Relaxed structures: Fm-3m Li2Te(111) on Fd-3m Ge(111)

3 cells of Li2Te(111) on 4 of Ge(111), with [11-2] along [10-1]; the film is strained by +0.8% and +0.8% in the plane and −0.3% along its normal. The learned potential PET-MAD placed the film on the substrate, for up to three pairs of terminations. DFT then relaxed up to 6 Å on each side of the interface, with the rest of the substrate held and the rest of the film rigid, and the same atoms of each slab alone.

The interface (56 Ge, 4 H, 30 Li and 15 Te atoms), relaxed in r2SCAN+rVV10:
105
Lattice="8.0016 0 0 -4.0008 6.9296 0 0 0 56" pbc="T T F"
H 2.011 1.156 7.558
H 6.012 1.156 7.558
H 0.01 4.621 7.558
H 4.011 4.621 7.558
Ge 2.009 1.157 9.1
Ge 6.01 1.157 9.1
Ge 0.009 4.622 9.1
Ge 4.01 4.622 9.1
Ge 0.008 2.312 9.879
Ge 4.009 2.312 9.879
Ge -1.992 5.776 9.879
Ge 2.008 5.776 9.879
Ge 0.007 2.311 12.324
Ge 4.008 2.311 12.324
Ge -1.993 5.775 12.324
Ge 2.008 5.775 12.324
Ge 0.007 0.001 13.146
Ge 4.008 0.001 13.146
Ge -1.993 3.465 13.146
Ge 2.007 3.465 13.146
Ge 0 0 15.595
Ge 4.001 0 15.595
Ge -2 3.465 15.595
Ge 2 3.465 15.595
Ge 2 1.155 16.412
Ge 6.001 1.155 16.412
Ge 0 4.62 16.412
Ge 4.001 4.62 16.412
Ge 2 1.155 18.862
Ge 6.001 1.155 18.862
Ge 0 4.62 18.862
Ge 4.001 4.62 18.862
Ge 0 2.31 19.679
Ge 4.001 2.31 19.679
Ge -2 5.775 19.679
Ge 2 5.775 19.679
Ge 0 2.31 22.129
Ge 4.001 2.31 22.129
Ge -2 5.775 22.129
Ge 2 5.775 22.129
Ge 0 0 22.945
Ge 4.001 0 22.945
Ge -2 3.465 22.945
Ge 2 3.465 22.945
Ge 4.003 0.011 25.406
Ge 7.996 0.002 25.423
Ge 2.004 3.457 25.409
Ge 5.989 3.471 25.407
Ge 1.995 1.154 26.235
Ge 5.991 1.171 26.225
Ge -0.014 4.629 26.177
Ge 3.988 4.625 26.246
Ge 0.07 4.577 28.642
Ge 6.093 1.081 28.692
Ge 1.938 1.159 28.723
Ge 3.988 4.667 28.741
Ge 4.037 2.282 29.398
Ge -1.929 5.76 29.388
Ge -0.031 2.34 29.605
Ge 1.976 5.744 29.621
Li 1.125 2.335 31.926
Li -2.585 4.76 31.851
Li 1.397 6.754 31.934
Te 3.982 2.303 32.2
Te -0.047 4.627 32.936
Te 4.002 6.914 32.862
Li 2.646 0.007 33.649
Li 6.635 2.298 33.621
Li 2.653 4.61 33.62
Li -0.032 4.615 35.637
Li 3.984 6.919 35.593
Li 3.978 2.305 35.815
Te 2.653 0.02 36.527
Te 6.621 2.295 36.516
Te 2.657 4.594 36.515
Li 1.311 2.304 37.458
Li 5.312 4.614 37.458
Li 1.311 6.924 37.458
Li 6.645 2.304 39.325
Li 2.644 4.614 39.325
Li -1.357 6.924 39.325
Te 1.311 2.304 40.259
Te 5.312 4.614 40.259
Te 1.311 6.924 40.259
Li 3.978 2.304 41.192
Li -0.023 4.614 41.192
Li 3.978 6.924 41.192
Li 1.311 2.304 43.059
Li 5.312 4.614 43.059
Li 1.311 6.924 43.059
Te 3.978 2.304 43.992
Te -0.023 4.614 43.992
Te 3.978 6.924 43.992
Li 6.641 2.304 44.919
Li 2.64 4.614 44.919
Li -1.36 6.924 44.919
Li 3.984 2.307 46.773
Li -0.016 4.617 46.773
Li 3.984 6.926 46.773
Te 6.649 2.306 47.727
Te 2.648 4.616 47.727
Te -1.353 6.926 47.727
Li 1.314 2.308 48.373
Li 5.315 4.618 48.373
Li 1.314 6.928 48.373

The strained slab of Fm-3m Li2Te(111) alone (30 Li and 15 Te atoms), relaxed in r2SCAN+rVV10:
45
Lattice="8.0016 0 0 -4.0008 6.9296 0 0 0 30.24" pbc="T T F"
Li 1.32 2.303 6.982
Li 5.321 4.612 6.981
Li 1.32 6.923 6.982
Te 3.987 2.303 7.622
Te -0.014 4.613 7.62
Te 3.987 6.923 7.62
Li 6.655 2.304 8.603
Li 2.655 4.614 8.604
Li -1.347 6.924 8.603
Li 3.984 2.304 10.441
Li -0.017 4.614 10.44
Li 3.984 6.924 10.441
Te 6.651 2.305 11.378
Te 2.65 4.615 11.379
Te -1.351 6.925 11.378
Li 1.315 2.307 12.298
Li 5.316 4.617 12.298
Li 1.315 6.926 12.298
Li 6.65 2.307 14.165
Li 2.649 4.617 14.165
Li -1.352 6.926 14.165
Te 1.315 2.307 15.099
Te 5.316 4.617 15.099
Te 1.315 6.926 15.099
Li 3.983 2.307 16.032
Li -0.018 4.617 16.032
Li 3.983 6.926 16.032
Li 1.315 2.307 17.899
Li 5.316 4.617 17.899
Li 1.315 6.926 17.899
Te 3.983 2.307 18.832
Te -0.018 4.617 18.832
Te 3.983 6.926 18.832
Li 6.646 2.307 19.76
Li 2.645 4.617 19.76
Li -1.356 6.927 19.76
Li 7.99 0 21.613
Li 3.989 2.309 21.613
Li -0.012 4.619 21.613
Te 6.654 2.308 22.567
Te 2.653 4.618 22.567
Te -1.348 6.928 22.567
Li 5.319 0.001 23.213
Li 1.319 2.311 23.213
Li 5.319 4.62 23.213
